Relaxed structures: Ga(010) on Ti-ended Ti2SC(0001) (211 MAX structure)

The metal film is strained to fit the substrate, and the learned potential PET-MAD placed it. DFT then relaxed the substrate's upper half and the film's two nearest planes, with the rest of the film rigid.

The interface (18 C, 48 Ga, 18 S and 36 Ti atoms), relaxed in r2SCAN+rVV10:
120
Lattice="-4.7932 8.302 0 -9.5863 0 0 0 0 32.0316" pbc="T T F"
S -7.989 0.922 5.5
S -4.793 0.922 5.5
S -1.598 0.922 5.5
S -9.587 3.69 5.5
S -6.391 3.69 5.5
S -3.196 3.69 5.5
S -11.184 6.457 5.5
S -7.989 6.457 5.5
S -4.793 6.457 5.5
Ti -9.587 1.845 7.005
Ti -6.392 1.845 7.005
Ti -3.196 1.845 7.005
Ti -11.185 4.612 7.005
Ti -7.99 4.612 7.005
Ti -4.794 4.612 7.005
Ti -12.783 7.38 7.005
Ti -9.587 7.38 7.005
Ti -6.392 7.38 7.005
C -6.391 0 8.258
C -3.196 0 8.258
C 0 0 8.258
C -7.989 2.768 8.258
C -4.793 2.768 8.258
C -1.598 2.768 8.258
C -9.587 5.535 8.258
C -6.391 5.535 8.258
C -3.196 5.535 8.258
Ti -7.989 0.922 9.351
Ti -4.793 0.922 9.351
Ti -1.598 0.922 9.351
Ti -9.586 3.69 9.351
Ti -6.391 3.69 9.351
Ti -3.195 3.69 9.351
Ti -11.184 6.457 9.351
Ti -7.989 6.457 9.351
Ti -4.793 6.457 9.351
S -9.592 1.848 11.055
S -6.391 1.847 11.051
S -3.194 1.845 11.055
S -11.186 4.609 11.059
S -7.994 4.612 11.058
S -4.793 4.607 11.054
S -12.781 7.375 11.05
S -9.588 7.376 11.054
S -6.395 7.38 11.055
Ti -7.987 0.918 12.714
Ti -4.794 0.918 12.727
Ti -6.402 3.695 12.738
Ti -3.187 3.685 12.747
Ti -11.181 6.445 12.744
Ti -4.789 6.45 12.72
Ti -8.002 6.454 12.74
Ti -1.607 0.931 12.757
Ti -9.6 3.697 12.75
C -11.183 8.292 13.848
C -3.2 0.014 13.882
C -8 2.774 13.863
C -4.793 2.762 13.869
C -1.608 2.76 13.916
C -9.589 5.531 13.901
C -6.405 5.533 13.869
C -3.194 5.524 13.872
C -14.372 8.297 13.85
Ti -9.547 1.841 14.925
Ti -6.403 1.828 14.931
Ti -4.806 4.612 14.944
Ti -6.372 7.349 14.915
Ti -12.791 7.382 14.937
Ti -3.258 1.859 14.979
Ti -11.188 4.608 15.002
Ti -7.998 4.616 14.994
Ti -9.582 7.394 14.963
Ga -7.933 0.901 17.006
Ga -4.893 6.546 17.022
Ga -5.042 0.859 17.069
Ga -9.498 3.444 17.112
Ga -6.451 3.46 17.104
Ga -3.332 4.045 17.144
Ga -11.119 6.466 17.105
Ga -7.715 6.799 17.111
Ga -2.072 0.371 18.739
Ga -11.297 3.036 18.939
Ga -8.114 4.753 18.866
Ga -4.257 2.269 18.987
Ga -5.356 4.881 18.981
Ga -12.823 7.096 18.952
Ga -9.492 7.18 18.979
Ga -9.123 1.39 19.15
Ga -1.629 0.007 21.303
Ga -7.812 1.751 21.303
Ga -5.224 2.083 21.303
Ga -11.407 3.826 21.303
Ga -8.819 4.158 21.303
Ga -5.415 5.902 21.303
Ga -12.414 6.234 21.303
Ga -9.01 7.977 21.303
Ga -6.422 0.007 22.728
Ga -3.019 1.751 22.728
Ga -10.017 2.083 22.728
Ga -6.614 3.826 22.728
Ga -4.026 4.158 22.728
Ga -10.209 5.902 22.728
Ga -7.62 6.234 22.728
Ga -13.803 7.977 22.728
Ga -6.015 0.713 25.085
Ga -3.426 1.045 25.085
Ga -9.609 2.789 25.085
Ga -7.021 3.121 25.085
Ga -3.618 4.864 25.085
Ga -10.616 5.196 25.085
Ga -7.213 6.94 25.085
Ga -4.625 7.271 25.085
Ga -1.221 0.713 26.509
Ga -8.22 1.045 26.509
Ga -4.816 2.789 26.509
Ga -2.228 3.121 26.509
Ga -8.411 4.864 26.509
Ga -5.823 5.196 26.509
Ga -12.006 6.94 26.509
Ga -9.418 7.271 26.509

The strained film alone (48 Ga atoms), relaxed in r2SCAN+rVV10:
48
Lattice="-4.7932 8.302 0 -9.5863 0 0 0 0 32.0316" pbc="T T F"
Ga -4.831 6.593 16.38
Ga -11.122 6.661 16.722
Ga -8.342 0.519 16.916
Ga -6.794 3.135 16.856
Ga -3.322 4.759 17.237
Ga -6.996 6.899 17.642
Ga -5.958 0.68 17.915
Ga -9.304 2.724 17.939
Ga -2.02 3.246 18.81
Ga -4.719 2.665 18.891
Ga -8.143 4.78 18.882
Ga -5.501 5.089 18.905
Ga -12.856 6.865 18.929
Ga -9.411 7.012 18.887
Ga -2.734 0.733 18.95
Ga -9.427 0.657 19.516
Ga -1.629 0.007 21.303
Ga -7.812 1.751 21.303
Ga -5.224 2.083 21.303
Ga -11.407 3.826 21.303
Ga -8.819 4.158 21.303
Ga -5.415 5.902 21.303
Ga -12.414 6.234 21.303
Ga -9.01 7.977 21.303
Ga -6.422 0.007 22.728
Ga -3.019 1.751 22.728
Ga -10.017 2.083 22.728
Ga -6.614 3.826 22.728
Ga -4.026 4.158 22.728
Ga -10.209 5.902 22.728
Ga -7.62 6.234 22.728
Ga -13.803 7.977 22.728
Ga -6.015 0.713 25.085
Ga -3.426 1.045 25.085
Ga -9.609 2.789 25.085
Ga -7.021 3.121 25.085
Ga -3.618 4.864 25.085
Ga -10.616 5.196 25.085
Ga -7.213 6.94 25.085
Ga -4.625 7.271 25.085
Ga -1.221 0.713 26.509
Ga -8.22 1.045 26.509
Ga -4.816 2.789 26.509
Ga -2.228 3.121 26.509
Ga -8.411 4.864 26.509
Ga -5.823 5.196 26.509
Ga -12.006 6.94 26.509
Ga -9.418 7.271 26.509

The substrate's slab alone (18 C, 18 S and 36 Ti atoms), relaxed in r2SCAN+rVV10:
72
Lattice="-4.7932 8.302 0 -9.5863 0 0 0 0 32.0316" pbc="T T F"
S -7.989 0.922 5.5
S -4.793 0.922 5.5
S -1.598 0.922 5.5
S -9.587 3.69 5.5
S -6.391 3.69 5.5
S -3.196 3.69 5.5
S -11.184 6.457 5.5
S -7.989 6.457 5.5
S -4.793 6.457 5.5
Ti -9.587 1.845 7.005
Ti -6.392 1.845 7.005
Ti -3.196 1.845 7.005
Ti -11.185 4.612 7.005
Ti -7.99 4.612 7.005
Ti -4.794 4.612 7.005
Ti -12.783 7.38 7.005
Ti -9.587 7.38 7.005
Ti -6.392 7.38 7.005
C -6.391 0 8.258
C -3.196 0 8.258
C 0 0 8.258
C -7.989 2.768 8.258
C -4.793 2.768 8.258
C -1.598 2.768 8.258
C -9.587 5.535 8.258
C -6.391 5.535 8.258
C -3.196 5.535 8.258
Ti -7.989 0.922 9.351
Ti -4.793 0.922 9.351
Ti -1.598 0.922 9.351
Ti -9.586 3.69 9.351
Ti -6.391 3.69 9.351
Ti -3.195 3.69 9.351
Ti -11.184 6.457 9.351
Ti -7.989 6.457 9.351
Ti -4.793 6.457 9.351
S -9.586 1.845 11.041
S -6.391 1.845 11.041
S -3.195 1.845 11.041
S -11.184 4.612 11.041
S -7.989 4.612 11.041
S -4.793 4.612 11.041
S -12.782 7.38 11.041
S -9.586 7.38 11.041
S -6.391 7.38 11.041
Ti -7.988 0.922 12.718
Ti -4.793 0.922 12.718
Ti -1.598 0.922 12.718
Ti -9.586 3.69 12.718
Ti -6.391 3.69 12.718
Ti -3.195 3.69 12.718
Ti -11.184 6.457 12.718
Ti -7.989 6.457 12.718
Ti -4.793 6.457 12.718
C -6.391 0 13.901
C -3.195 0 13.901
C 0 0 13.901
C -7.989 2.767 13.901
C -4.793 2.767 13.901
C -1.598 2.767 13.901
C -9.586 5.534 13.901
C -6.391 5.534 13.901
C -3.195 5.534 13.901
Ti -9.587 1.845 14.904
Ti -6.391 1.845 14.904
Ti -3.196 1.845 14.904
Ti -11.184 4.612 14.904
Ti -7.989 4.612 14.904
Ti -4.794 4.612 14.904
Ti -12.782 7.379 14.904
Ti -9.587 7.379 14.904
Ti -6.391 7.379 14.904

The strained film alone (48 Ga atoms), relaxed in r2SCAN+rVV10:
48
Lattice="-4.7932 8.302 0 -9.5863 0 0 0 0 32.0316" pbc="T T F"
Ga -6.434 0.923 16.916
Ga -3.899 1.163 16.908
Ga -10.028 2.998 16.916
Ga -7.494 3.238 16.908
Ga -4.037 5.074 16.916
Ga -11.088 5.314 16.908
Ga -7.632 7.149 16.916
Ga -5.097 7.389 16.908
Ga -1.666 0.876 18.425
Ga -8.665 1.208 18.426
Ga -5.261 2.952 18.425
Ga -2.673 3.283 18.426
Ga -8.856 5.027 18.425
Ga -6.268 5.359 18.426
Ga -12.451 7.103 18.425
Ga -9.863 7.434 18.426
Ga -2.067 0.172 20.857
Ga -8.25 1.916 20.857
Ga -5.662 2.248 20.857
Ga -11.845 3.991 20.857
Ga -9.257 4.323 20.857
Ga -5.854 6.067 20.857
Ga -12.852 6.399 20.857
Ga -9.449 8.142 20.857
Ga -6.86 0.172 22.281
Ga -3.457 1.916 22.281
Ga -10.455 2.248 22.281
Ga -7.052 3.991 22.281
Ga -4.464 4.323 22.281
Ga -10.647 6.067 22.281
Ga -8.059 6.399 22.281
Ga -14.242 8.142 22.281
Ga -6.453 0.878 24.638
Ga -3.865 1.21 24.638
Ga -10.048 2.954 24.638
Ga -7.46 3.286 24.638
Ga -4.056 5.029 24.638
Ga -11.054 5.361 24.638
Ga -7.651 7.105 24.638
Ga -5.063 7.437 24.638
Ga -1.66 0.878 26.063
Ga -8.658 1.21 26.063
Ga -5.255 2.954 26.063
Ga -2.666 3.286 26.063
Ga -8.85 5.029 26.063
Ga -6.261 5.361 26.063
Ga -12.444 7.105 26.063
Ga -9.856 7.437 26.063
